Relaxed surfaces of TiSc4N5 (I4/m)

Miller indices refer to the conventional cell with roughly a = 7.0 Å, c = 4.4 Å. A slab's termination, or an adsorbate's site, needn't be the most stable one. Unless it was free, the lattice is the bulk crystal's, which may come from another functional.

A (310) slab (25 N, 20 Sc and 5 Ti atoms), relaxed in r2SCAN:
50
Lattice="4.4403 0 0 2.2202 11.0795 0 0 0 23.8989" pbc="T T F"
N 4.44 0.119 7.52
N 4.44 4.294 7.524
N 2.22 6.648 7.481
Sc 4.44 6.653 7.542
Sc 2.22 0.04 7.568
N 2.22 2.215 7.584
Sc 2.22 4.388 7.562
Sc 2.22 8.867 7.563
N 4.44 8.874 7.608
Ti 4.44 2.216 7.725
N 4.44 2.213 9.673
Sc 2.22 6.652 9.722
N 4.44 6.696 9.687
N 2.22 8.868 9.697
Ti 4.44 8.87 9.724
N 4.44 11.024 9.721
Sc 2.22 2.218 9.777
N 2.22 4.429 9.765
Sc 4.44 4.456 9.76
Sc 2.22 11.05 9.764
Ti 2.22 4.432 11.949
N 4.44 4.432 11.949
N 2.22 6.586 11.932
Sc 4.44 6.644 11.922
Sc 2.22 8.862 11.936
N 4.44 8.862 11.88
N 0 0.002 12.019
Sc 2.22 0.001 11.963
Sc 4.44 2.22 11.976
N 2.22 2.278 11.967
N 2.22 4.434 14.134
Sc 4.44 4.407 14.139
Sc 2.22 6.646 14.122
Sc 4.44 8.893 14.135
Sc 2.22 2.212 14.177
N 4.44 2.168 14.212
N 4.44 6.65 14.225
N 2.22 8.919 14.178
Ti 2.22 11.073 14.175
N 4.44 11.075 14.202
Ti 4.44 6.647 16.174
Sc 2.22 4.476 16.336
N 2.22 6.649 16.315
Sc 2.22 8.824 16.331
N 2.22 11.069 16.291
Sc 4.44 11.076 16.335
N 2.22 2.216 16.417
Sc 4.44 2.211 16.357
N 4.44 4.569 16.375
N 4.44 8.745 16.379
